Relaxed structures from a DFT study of gaseous InH2(tBu); name: (tert-butyl)dihydridoindium

They can include metastable forms and fragments. An ion may have rearranged or come apart. Learned potentials proposed many of the starting structures.

The neutral form of InH2(tBu) (4 C, 11 H and 1 In atoms, singlet), relaxed in ωB97X-D3(BJ):
16
pbc="F F F"
In -0.911 -1.817 0.554
H -1.766 -2.788 -0.596
H -0.76 -2.371 2.188
C 1.51 -0.203 -0.17
C 0.004 0.06 -0.022
C -0.569 0.555 -1.354
C -0.229 1.104 1.075
H 2.041 0.727 -0.452
H 1.963 -0.562 0.77
H 1.728 -0.947 -0.957
H -0.079 1.499 -1.665
H -0.421 -0.177 -2.164
H -1.652 0.757 -1.287
H 0.17 0.774 2.049
H -1.3 1.33 1.212
H 0.273 2.058 0.819

The cation of InH2(tBu) (4 C, 11 H and 1 In atoms, charge +1, doublet), relaxed in ωB97X-D3(BJ):
16
pbc="F F F"
In -0.829 -1.95 0.57
H -1.2 -2.602 -0.928
H -0.664 -1.904 2.237
C 1.439 -0.338 -0.166
C 0.054 0.253 -0.065
C -0.656 0.572 -1.349
C -0.242 1.12 1.126
H 2.141 0.468 -0.463
H 1.819 -0.722 0.796
H 1.526 -1.109 -0.951
H -0.231 1.514 -1.752
H -0.514 -0.198 -2.122
H -1.732 0.756 -1.204
H 0.186 0.727 2.06
H -1.32 1.301 1.26
H 0.221 2.112 0.952

The anion of InH2(tBu) (4 C, 11 H and 1 In atoms, charge -1, doublet), relaxed in ωB97X-D3(BJ):
16
pbc="F F F"
In -0.834 -2.026 0.362
H -2.617 -1.818 0.398
H -0.217 -2.523 1.974
C 1.592 -0.11 -0.126
C 0.067 -0.025 -0.112
C -0.434 0.483 -1.463
C -0.376 0.941 0.988
H 2.056 0.888 -0.309
H 1.986 -0.485 0.836
H 1.954 -0.793 -0.915
H -0.038 1.5 -1.691
H -0.125 -0.184 -2.288
H -1.537 0.544 -1.49
H -0.034 0.609 1.984
H -1.476 1.031 1.032
H 0.033 1.966 0.821

The neutral form of InH(tBu) (4 C, 10 H and 1 In atoms, doublet), relaxed in ωB97X-D3(BJ):
15
pbc="F F F"
In -1.508 -0.169 1.793
H -0.985 0.834 3.166
C -0.103 1.372 -0.401
C -0.161 -0.099 0.021
C 1.21 -0.564 0.52
C -0.646 -0.976 -1.131
H 0.227 2.028 0.422
H -1.08 1.739 -0.758
H 0.616 1.508 -1.233
H 1.573 0.044 1.366
H 1.964 -0.482 -0.288
H 1.196 -1.62 0.841
H -0.714 -2.036 -0.838
H -1.641 -0.667 -1.49
H 0.051 -0.912 -1.989

The cation of InH(tBu) (4 C, 10 H and 1 In atoms, charge +1, singlet), relaxed in ωB97X-D3(BJ):
15
pbc="F F F"
In -0.647 0.495 2.039
H -1.147 0.872 3.6
C 0.044 1.326 -0.739
C -0.018 0.014 0.056
C 1.365 -0.645 0.159
C -1.055 -0.951 -0.536
H 0.773 2.04 -0.324
H -0.936 1.823 -0.815
H 0.37 1.093 -1.768
H 2.124 0.026 0.594
H 1.706 -0.9 -0.859
H 1.347 -1.582 0.738
H -1.126 -1.896 0.026
H -2.059 -0.504 -0.608
H -0.742 -1.21 -1.563

The anion of InH(tBu) (4 C, 10 H and 1 In atoms, charge -1, singlet), relaxed in ωB97X-D3(BJ):
15
pbc="F F F"
In -1.535 -0.36 1.922
H -2.974 0.215 0.838
C -0.038 1.401 -0.215
C -0.013 -0.064 0.209
C 1.392 -0.442 0.667
C -0.425 -0.947 -0.965
H 0.23 2.075 0.621
H -1.04 1.699 -0.569
H 0.687 1.614 -1.039
H 1.721 0.172 1.526
H 2.149 -0.308 -0.143
H 1.445 -1.497 0.994
H -0.446 -2.018 -0.686
H -1.433 -0.683 -1.331
H 0.28 -0.857 -1.828
